Relaxed point defects in HfZr5N4 (C2/m)

Each is one defect in a periodic cell, named by the atoms that it adds and removes. Nearby atoms may have rearranged, and its site needn't be the most stable one. Unless it was free, the lattice is the bulk crystal's, which may come from another functional.

One interstitial Al atom (AlHf8N32Zr40), relaxed in r2SCAN with the lattice free:
81
Lattice="1.5114 -6.5442 -6.3899 -1.5114 -6.5442 6.3899 -14.0649 0 -0.0116" pbc="T T T"
N -10.411 -6.533 -5.946
Zr -8.062 -6.526 -5.497
N -5.806 -6.543 -4.838
Zr -10.924 -8.176 -4.483
Zr -3.604 -6.527 -4.351
Zr -10.715 -4.932 -4.363
Al -8.608 -8.176 -3.681
Zr -6.147 -8.176 -3.173
Zr 0.707 -6.532 -3.217
Zr -6.24 -4.884 -3.194
Zr -1.867 -8.176 -2.056
Zr -1.874 -4.914 -2.072
Zr -8.854 -3.266 -2.1
Zr -8.822 -9.886 -1.917
Zr -8.822 -6.467 -1.917
N 0.346 -11.441 -1.584
N 0.342 -8.176 -1.58
N 0.346 -4.912 -1.584
N -6.652 -3.272 -1.561
N -6.626 -9.821 -1.518
N -6.626 -6.531 -1.518
Zr -11.502 -1.632 -1.063
Zr -11.496 -11.447 -1.01
Zr -4.434 -9.818 -0.976
Zr -11.477 -8.176 -1.015
Zr -4.434 -6.535 -0.976
Zr -11.496 -4.906 -1.01
Zr -4.44 -3.268 -0.996
N -2.192 -3.274 -0.551
N -9.195 -1.632 -0.567
N -9.209 -11.458 -0.51
N -2.169 -9.81 -0.537
N -9.187 -8.176 -0.463
N -2.169 -6.542 -0.537
N -9.209 -4.894 -0.51
Hf -0.038 -3.287 -0.07
Hf -6.989 -11.462 0.024
Hf -14.058 -9.808 -0.028
Hf -14.058 -6.545 -0.028
Hf -6.989 -4.891 0.024
Hf -6.997 -1.632 -0.036
Hf -7.003 -8.176 0.059
N -11.922 -3.275 0.444
N -4.827 -11.45 0.514
N -11.883 -9.813 0.497
N -4.821 -8.176 0.512
N -11.883 -6.54 0.497
N -4.827 -4.903 0.514
N -4.849 -1.632 0.514
Zr -9.574 -3.282 0.893
Zr -2.594 -1.632 0.935
Zr -2.562 -11.44 0.964
Zr -9.607 -9.816 1.029
Zr -2.557 -8.176 0.971
Zr -9.607 -6.536 1.029
Zr -2.562 -4.912 0.964
N -14.422 -11.447 1.518
N -14.417 -8.176 1.52
N -14.422 -4.906 1.518
N -0.472 -1.632 1.504
N -7.345 -9.825 1.575
N -7.345 -6.528 1.575
N -7.318 -3.266 1.552
Zr -5.123 -9.809 2.048
Zr -12.222 -8.176 2.025
Zr -5.123 -6.543 2.048
Zr -12.227 -4.877 2.027
Zr -5.116 -3.281 2.039
Zr -0.767 -9.81 3.168
Zr -7.726 -8.176 3.201
Zr -0.767 -6.542 3.168
Zr -7.752 -4.924 3.196
Zr -0.804 -3.277 3.173
Zr -3.397 -8.176 4.304
Zr -10.365 -6.542 4.29
Zr -3.385 -4.895 4.318
N -1.187 -8.176 4.79
N -8.163 -6.536 4.828
Zr -5.951 -6.541 5.394
N -3.703 -6.534 5.839
Hf -1.549 -6.521 6.32
